Relaxed structures from a DFT study of the Σ21 (4-21)[11-2] symmetric tilt grain boundary in CsCl-type NiAl

They can include metastable forms and reference structures, such as a clean host or a free molecule. Learned potentials proposed many of the starting structures, and made any amorphous part.

One form of the boundary (38 Al and 38 Ni atoms), relaxed in r2SCAN:
76
Lattice="3.5074 -5.3576 0 3.5074 5.3576 0 0 0 24.5111" pbc="T T T"
Ni 3.795 4.548 0.162
Al 2.652 -0.008 0.417
Ni 4.994 0.762 0.819
Al 3.823 -3.824 1.033
Ni 2.683 2.251 1.286
Al 4.979 3.058 1.714
Ni 3.719 -1.437 2.069
Al 6.168 -0.82 2.377
Ni 1.518 -0.005 2.585
Al 3.853 0.951 3.079
Ni 2.737 -3.855 3.162
Al 1.513 2.31 3.364
Al 2.403 -1.739 4.362
Ni 4.717 -0.803 4.391
Al 0.267 0.053 4.764
Ni 3.327 3.044 4.814
Ni 4.339 -3.141 5.507
Ni 5.334 1.481 5.521
Al 2.986 0.775 5.767
Al 5.524 -0.851 6.554
Ni 3.183 -1.468 6.785
Al 4.375 3.148 7.01
Ni 2.097 2.317 7.543
Al 3.215 -3.862 7.59
Ni 4.343 0.807 7.965
Al 2.003 -0.001 8.304
Ni 3.172 4.576 8.711
Al 4.341 -1.523 8.969
Ni 2.032 -2.293 9.203
Al 3.214 2.288 9.622
Ni 4.342 -3.865 9.851
Al 5.526 0.782 10.19
Ni 3.189 0.002 10.51
Al 0.868 -0.766 10.854
Ni 5.527 -1.525 11.134
Al 3.171 -2.295 11.41
Ni 4.359 2.285 11.775
Al 2.036 1.524 12.096
Ni 3.22 -4.548 12.418
Al 4.363 0.008 12.673
Ni 2.021 -0.762 13.075
Al 3.192 3.824 13.289
Ni 4.332 -2.251 13.542
Al 2.036 -3.058 13.97
Ni 3.296 1.437 14.325
Al 0.846 0.82 14.632
Ni 5.497 0.005 14.84
Al 3.162 -0.951 15.334
Ni 4.277 3.855 15.417
Al 1.995 3.047 15.619
Ni 2.297 0.803 16.647
Al 4.612 1.739 16.618
Al 6.748 -0.053 17.02
Ni 3.687 -3.044 17.07
Ni 1.68 -1.481 17.777
Ni 2.675 3.141 17.763
Al 4.029 -0.775 18.023
Al 1.491 0.851 18.809
Ni 3.832 1.468 19.041
Al 2.639 -3.148 19.265
Ni 4.917 -2.317 19.799
Al 3.8 3.862 19.846
Ni 2.671 -0.807 20.221
Al 5.012 0.001 20.56
Ni 3.842 -4.576 20.967
Al 2.673 1.523 21.225
Ni 4.982 2.293 21.459
Al 3.8 -2.288 21.877
Ni 2.672 3.865 22.106
Al 1.489 -0.782 22.446
Ni 3.826 -0.002 22.765
Al 6.146 0.766 23.109
Ni 1.487 1.525 23.389
Al 3.844 2.295 23.666
Ni 2.656 -2.285 24.031
Al 4.979 -1.524 24.352

One form of the boundary (78 Al and 78 Ni atoms), relaxed in r2SCAN:
156
Lattice="10.5221 -5.3576 0 3.5074 5.3576 0 0 0 25.0364" pbc="T T T"
Al 2.006 -0.237 0.034
Al 8.996 -0.229 0.059
Ni 4.324 0.543 0.394
Ni 11.314 0.551 0.402
Al 10.124 -4.048 0.721
Al 6.631 1.3 0.742
Ni 1.96 2.028 1.01
Ni 8.959 2.028 1.047
Al 7.813 -2.543 1.304
Al 4.318 2.796 1.305
Ni 10.12 -1.725 1.692
Ni 6.639 3.607 1.706
Al 5.472 -0.971 1.928
Al 12.483 -0.969 1.907
Ni 0.866 -0.302 2.126
Ni 7.848 -0.291 2.212
Al 3.103 0.544 2.65
Al 10.125 0.532 2.663
Ni 8.851 -3.96 3.022
Ni 5.368 1.363 3.031
Al 11.256 -3.288 3.103
Al 7.775 2.022 3.197
Ni 6.665 -2.494 3.416
Ni 3.158 2.866 3.409
Al 9.056 -1.663 4.049
Ni 4.371 -0.999 4.054
Ni 11.481 -0.984 4.099
Al 5.514 3.687 4.054
Al 13.822 -0.174 4.167
Al 6.742 -0.236 4.333
Ni 9.935 -3.506 5.41
Al 4.141 1.046 5.41
Al 11.057 1.097 5.38
Ni 6.497 1.917 5.378
Al 1.805 2.552 5.372
Al 5.368 -2.578 5.456
Ni 8.67 0.334 5.903
Ni 1.481 0.222 6.023
Ni 6.195 -0.52 6.528
Al 13.158 -0.509 6.543
Ni 10.787 -1.231 6.577
Ni 3.706 -1.149 6.554
Al 8.438 -1.962 6.834
Al 5.021 3.3 6.909
Ni 2.767 2.49 7.448
Ni 6.322 -2.95 7.469
Al 10.895 -3.566 7.622
Al 7.385 1.698 7.571
Ni 8.52 -4.275 7.857
Ni 4.971 1.068 7.87
Al 2.677 0.219 8.228
Al 9.704 0.196 8.203
Ni 7.398 -0.577 8.618
Ni 3.863 4.805 8.58
Al 5.042 -1.287 8.721
Al 12.018 -1.282 8.854
Ni 9.7 -2.042 9.104
Ni 6.25 3.291 9.121
Al 3.911 2.525 9.532
Al 7.407 -2.829 9.551
Ni 1.542 1.76 9.804
Ni 8.549 1.762 9.779
Al 9.708 -4.35 10.079
Al 6.207 0.994 10.067
Ni 3.894 0.21 10.394
Ni 10.876 0.243 10.409
Al 1.554 -0.544 10.734
Al 8.554 -0.535 10.738
Ni 6.195 -1.295 11.041
Ni 2.707 4.056 11.042
Al 10.88 -2.061 11.331
Al 7.39 3.292 11.334
Ni 8.547 -2.826 11.685
Ni 5.06 2.517 11.671
Al 2.72 1.758 11.991
Al 9.718 1.772 12
Ni 10.881 -4.365 12.265
Ni 7.378 0.996 12.271
Al 5.034 0.229 12.578
Al 12.024 0.237 12.552
Ni 2.715 -0.551 12.92
Ni 9.706 -0.543 12.912
Al 3.906 4.048 13.239
Al 7.398 -1.3 13.26
Ni 12.069 -2.028 13.528
Ni 5.07 -2.028 13.565
Al 9.712 -2.796 13.823
Al 6.216 2.543 13.822
Ni 7.391 -3.607 14.224
Ni 3.909 1.725 14.21
Al 1.547 0.969 14.425
Al 8.557 0.971 14.446
Ni 13.163 0.302 14.644
Ni 6.181 0.291 14.73
Al 3.904 -0.532 15.182
Al 10.927 -0.544 15.168
Ni 8.661 -1.363 15.549
Ni 5.178 3.96 15.54
Al 2.773 3.288 15.622
Al 6.255 -2.022 15.715
Ni 10.872 -2.866 15.928
Ni 7.365 2.494 15.934
Al 8.515 -3.687 16.572
Ni 2.548 0.984 16.617
Ni 9.659 0.999 16.572
Al 4.974 1.663 16.567
Al 0.208 0.174 16.685
Al 7.288 0.236 16.851
Al 12.224 -2.552 17.891
Ni 7.532 -1.917 17.896
Al 2.973 -1.097 17.899
Al 9.889 -1.046 17.928
Ni 4.094 3.506 17.928
Al 8.661 2.578 17.974
Ni 5.359 -0.334 18.421
Ni 12.549 -0.222 18.541
Ni 7.834 0.52 19.046
Al 0.871 0.509 19.062
Ni 10.323 1.149 19.072
Ni 3.243 1.231 19.095
Al 9.008 -3.3 19.427
Al 5.591 1.962 19.352
Ni 11.263 -2.49 19.966
Ni 7.707 2.95 19.987
Al 6.645 -1.698 20.089
Al 3.135 3.566 20.14
Ni 9.059 -1.068 20.388
Ni 5.51 4.275 20.375
Al 4.325 -0.196 20.721
Al 11.352 -0.219 20.746
Ni 10.166 -4.805 21.099
Ni 6.631 0.577 21.136
Al 8.988 1.287 21.239
Al 2.012 1.282 21.372
Ni 7.78 -3.291 21.639
Ni 4.329 2.042 21.622
Al 10.119 -2.525 22.05
Al 6.623 2.829 22.069
Ni 5.48 -1.762 22.297
Ni 12.488 -1.76 22.323
Al 7.822 -0.994 22.585
Al 4.322 4.35 22.597
Ni 3.153 -0.243 22.927
Ni 10.135 -0.21 22.912
Al 5.475 0.535 23.256
Al 12.475 0.544 23.252
Ni 11.323 -4.056 23.56
Ni 7.834 1.295 23.559
Al 3.15 2.061 23.85
Al 6.639 -3.292 23.852
Ni 8.969 -2.517 24.189
Ni 5.483 2.826 24.203
Al 4.312 -1.772 24.518
Al 11.31 -1.758 24.51
Ni 6.652 -0.996 24.789
Ni 3.149 4.365 24.783

One form of the boundary (38 Al and 38 Ni atoms), relaxed in r2SCAN:
76
Lattice="3.5074 -5.3576 0 3.5074 5.3576 0 0 0 24.413" pbc="T T T"
Ni 2.448 -3.566 0.102
Al 4.799 -2.796 0.477
Ni 3.623 3.359 0.813
Al 2.446 -1.251 1.114
Ni 4.794 -0.507 1.415
Al 3.623 -5.067 1.734
Ni 2.47 1.056 2.078
Al 4.821 1.813 2.306
Ni 3.621 -2.773 2.65
Al 2.429 3.35 3.01
Ni 1.27 -1.251 3.305
Al 3.663 -0.532 3.615
Ni 5.977 0.316 3.91
Al 1.266 1.134 4.239
Ni 3.683 1.765 4.427
Al 2.439 -2.782 4.94
Al 3.537 4.062 5.415
Ni 4.604 -1.98 5.55
Ni 2.37 -0.46 5.603
Al 4.946 0.386 6.156
Ni 3.778 -4.432 6.463
Al 2.669 1.814 6.595
Ni 3.423 -0.235 7.728
Ni 5.836 -1.431 7.782
Al 1.184 -0.992 7.751
Al 3.516 -2.586 8.021
Ni 4.534 1.986 8.554
Al 2.2 1.276 9.072
Ni 3.366 -4.771 9.189
Al 4.624 -0.275 9.654
Ni 2.279 -1.126 9.88
Al 3.393 3.573 10.099
Ni 4.536 -2.586 10.495
Al 2.216 -3.349 10.794
Ni 3.397 1.29 11.168
Al 1.046 0.477 11.415
Ni 5.746 -0.284 11.769
Al 3.398 -1.041 12.079
Ni 4.567 3.566 12.309
Al 2.216 2.796 12.684
Ni 3.392 -3.359 13.019
Al 4.569 1.251 13.321
Ni 2.221 0.507 13.621
Al 3.392 5.067 13.94
Ni 4.545 -1.056 14.285
Al 2.194 -1.813 14.512
Ni 3.393 2.773 14.857
Al 4.586 -3.35 15.217
Ni 5.744 1.251 15.511
Al 3.352 0.532 15.821
Ni 1.037 -0.316 16.117
Al 5.748 -1.134 16.446
Ni 3.331 -1.765 16.634
Al 4.576 2.782 17.147
Al 3.478 -4.062 17.621
Ni 4.645 0.46 17.809
Ni 2.411 1.98 17.756
Al 2.069 -0.386 18.363
Ni 3.237 4.432 18.669
Al 4.346 -1.814 18.802
Ni 3.591 0.235 19.934
Al 5.83 0.992 19.958
Ni 1.179 1.431 19.988
Al 3.499 2.586 20.228
Ni 2.48 -1.986 20.76
Al 4.815 -1.276 21.278
Ni 3.649 4.771 21.395
Al 2.391 0.275 21.861
Ni 4.736 1.126 22.087
Al 3.622 -3.573 22.306
Ni 2.479 2.586 22.702
Al 4.799 3.349 23.001
Ni 3.618 -1.29 23.375
Al 5.968 -0.477 23.621
Ni 1.269 0.284 23.975
Al 3.617 1.041 24.285

One form of the boundary (38 Al and 38 Ni atoms), relaxed in r2SCAN:
76
Lattice="3.5074 -5.3576 0 3.5074 5.3576 0 0 0 24.7132" pbc="T T T"
Ni 5.315 1.99 0.171
Al 4.178 -2.565 0.409
Ni 2.973 3.592 0.83
Al 1.798 -0.988 1.055
Ni 4.165 -0.303 1.329
Al 6.454 0.515 1.82
Ni 1.74 1.32 2.148
Al 4.142 1.996 2.317
Ni 3.016 -2.496 2.457
Al 5.324 -1.74 3.103
Ni 4.16 4.304 3.19
Al 3.065 -0.252 3.496
Al 4.166 -4.297 4.513
Al 1.906 -2.559 4.521
Ni 2.973 1.959 4.486
Ni 5.264 0.307 4.84
Ni 3.859 4.171 5.712
Ni 2.984 -0.526 5.788
Al 5.017 -1.935 5.952
Ni 2.883 -3.02 6.481
Al 3.998 1.656 6.606
Ni 1.578 1.115 6.895
Al 6.246 0.171 7.259
Al 1.73 -1.261 7.767
Ni 2.904 3.272 8.139
Al 4.045 -2.735 8.502
Ni 5.205 1.814 8.81
Al 2.869 0.958 9.023
Ni 0.516 0.26 9.363
Al 5.183 -0.523 9.688
Ni 2.824 -1.301 10.072
Al 4.02 3.32 10.33
Ni 1.695 2.546 10.615
Al 2.864 -3.58 10.985
Ni 4.018 0.988 11.213
Al 1.664 0.268 11.555
Ni 6.365 -0.519 11.895
Al 4.052 -1.288 12.231
Ni 1.7 -1.99 12.528
Al 2.837 2.565 12.765
Ni 4.042 -3.592 13.187
Al 5.217 0.988 13.412
Ni 2.85 0.303 13.686
Al 0.561 -0.515 14.177
Ni 5.274 -1.32 14.505
Al 2.873 -1.996 14.674
Ni 3.998 2.496 14.814
Ni 2.854 -4.304 15.547
Al 1.691 1.74 15.46
Al 3.95 0.252 15.853
Ni 4.042 -1.959 16.843
Al 5.109 2.559 16.878
Al 2.849 4.297 16.869
Ni 1.751 -0.307 17.196
Ni 3.156 -4.171 18.069
Ni 4.031 0.526 18.144
Al 1.998 1.935 18.308
Ni 4.131 3.02 18.838
Al 3.017 -1.656 18.962
Ni 5.436 -1.115 19.251
Al 0.768 -0.171 19.616
Al 5.285 1.261 20.123
Ni 4.111 -3.272 20.495
Al 2.97 2.735 20.858
Ni 1.81 -1.814 21.167
Al 4.146 -0.958 21.38
Ni 6.499 -0.26 21.72
Al 1.832 0.523 22.045
Ni 4.191 1.301 22.429
Al 2.995 -3.32 22.687
Ni 5.32 -2.546 22.972
Al 4.15 3.58 23.341
Ni 2.997 -0.988 23.57
Al 5.35 -0.268 23.912
Ni 0.65 0.519 24.252
Al 2.963 1.288 24.587

The cleaved cell (38 Al and 38 Ni atoms), relaxed in r2SCAN:
76
Lattice="3.5074 -5.3576 0 3.5074 5.3576 0 0 0 37.5111" pbc="T T F"
Al 3.519 -5.239 7.042
Al 2.183 -1.785 7.117
Ni 4.473 -0.824 7.125
Ni 3.213 3.152 7.498
Ni 4.338 -3.167 7.811
Al 2.906 0.781 8.136
Ni 5.305 1.455 8.07
Al 5.57 -0.801 9.104
Ni 3.251 -1.515 9.309
Al 4.388 3.128 9.572
Ni 2.083 2.31 9.956
Al 3.249 -3.86 10.056
Ni 4.33 0.797 10.474
Al 2.023 -0.005 10.775
Ni 3.204 4.591 11.225
Al 4.373 -1.53 11.477
Ni 2.059 -2.3 11.719
Al 3.212 2.291 12.091
Ni 4.357 -3.862 12.328
Al 5.535 0.782 12.685
Ni 3.198 0.004 12.996
Al 0.888 -0.763 13.354
Ni 5.551 -1.526 13.632
Al 3.193 -2.292 13.911
Ni 4.373 2.285 14.259
Al 2.052 1.529 14.583
Ni 3.234 -4.545 14.912
Al 4.379 0.012 15.163
Ni 2.041 -0.751 15.566
Al 3.211 3.827 15.784
Ni 4.352 -2.247 16.039
Al 2.05 -3.051 16.461
Ni 3.309 1.443 16.817
Al 0.857 0.825 17.125
Ni 5.511 0.012 17.334
Al 3.181 -0.944 17.826
Ni 4.296 3.86 17.912
Al 2.012 3.052 18.116
Ni 2.299 0.801 19.137
Al 4.614 1.739 19.111
Ni 3.686 -3.043 19.546
Al 6.757 -0.055 19.518
Ni 1.687 -1.483 20.277
Ni 2.672 3.139 20.264
Al 4.037 -0.775 20.525
Al 1.505 0.863 21.302
Ni 3.848 1.477 21.539
Al 2.657 -3.142 21.763
Ni 4.931 -2.308 22.312
Al 3.809 3.872 22.338
Ni 2.686 -0.799 22.723
Al 5.026 0.011 23.064
Ni 3.854 -4.573 23.451
Al 2.691 1.526 23.721
Ni 4.994 2.31 23.963
Al 3.81 -2.281 24.384
Ni 2.692 3.863 24.606
Al 1.508 -0.773 24.951
Ni 3.84 0.008 25.273
Al 6.167 0.767 25.595
Ni 1.498 1.53 25.865
Al 3.845 2.3 26.192
Ni 2.654 -2.297 26.545
Al 5.007 -1.51 26.841
Ni 3.85 4.549 27.171
Al 2.682 0.011 27.45
Ni 5.015 0.785 27.779
Al 3.859 -3.831 28.016
Ni 2.681 2.341 28.362
Al 1.513 -2.264 28.839
Ni 3.85 -1.51 29.043
Al 6.214 -0.767 29.427
Ni 1.553 0.072 29.55
Al 3.868 0.771 29.96
Ni 2.748 -3.872 30.069
Al 4.954 -3.117 30.469

The cleaved cell (38 Al and 38 Ni atoms), relaxed in r2SCAN:
76
Lattice="3.5074 -5.3576 0 3.5074 5.3576 0 0 0 37.5111" pbc="T T F"
Al 5.327 -2.481 6.904
Al 4.354 1.394 7.232
Ni 3.132 -3.202 7.253
Ni 2.098 0.668 7.599
Al 6.765 -0.02 8.072
Ni 4.292 -0.844 8.261
Al 1.947 -1.576 8.467
Ni 3.121 3.005 8.863
Ni 4.349 -3.287 9.256
Ni 5.37 1.518 9.453
Al 3.004 0.711 9.768
Al 5.483 -0.817 10.373
Ni 3.196 -1.619 10.662
Al 4.348 3.12 10.977
Ni 2.07 2.317 11.372
Al 3.253 -3.919 11.486
Ni 4.364 0.775 11.873
Al 2.017 -0.045 12.198
Ni 3.159 4.558 12.586
Al 4.34 -1.552 12.857
Ni 2.04 -2.337 13.12
Al 3.201 2.257 13.493
Ni 4.351 -3.893 13.747
Al 5.525 0.747 14.093
Ni 3.178 -0.032 14.4
Al 0.86 -0.797 14.74
Ni 5.523 -1.562 15.023
Al 3.17 -2.326 15.309
Ni 4.353 2.257 15.659
Al 2.035 1.494 15.987
Ni 3.219 -4.58 16.316
Al 4.361 -0.021 16.56
Ni 2.015 -0.79 16.971
Al 3.187 3.792 17.179
Ni 4.327 -2.28 17.438
Al 2.027 -3.087 17.857
Ni 3.29 1.404 18.216
Al 0.839 0.793 18.527
Ni 5.492 -0.026 18.73
Al 3.16 -0.983 19.231
Ni 4.276 3.83 19.308
Al 1.994 3.018 19.511
Ni 2.292 0.774 20.538
Al 4.609 1.712 20.512
Al 6.743 -0.079 20.914
Ni 3.696 -3.07 20.98
Ni 1.677 -1.509 21.674
Ni 2.672 3.112 21.652
Al 4.026 -0.796 21.92
Al 1.492 0.823 22.704
Ni 3.829 1.445 22.944
Al 2.637 -3.172 23.167
Ni 4.914 -2.347 23.69
Al 3.796 3.841 23.727
Ni 2.674 -0.827 24.121
Al 5 -0.023 24.463
Ni 3.835 -4.606 24.857
Al 2.663 1.496 25.135
Ni 4.977 2.278 25.355
Al 3.805 -2.329 25.774
Ni 2.686 3.843 25.958
Al 1.498 -0.819 26.341
Ni 3.801 -0.041 26.674
Al 6.129 0.754 27.002
Ni 1.469 1.44 27.321
Al 3.825 2.274 27.57
Ni 2.652 -2.324 27.936
Al 5.015 -1.57 28.139
Ni 3.834 4.591 28.51
Al 2.659 -0.009 28.976
Ni 4.982 0.747 29.188
Al 3.846 -3.876 29.583
Ni 2.689 2.326 29.668
Al 5.004 3.025 30.101
Ni 3.899 -1.617 30.199
Al 6.099 -0.865 30.607
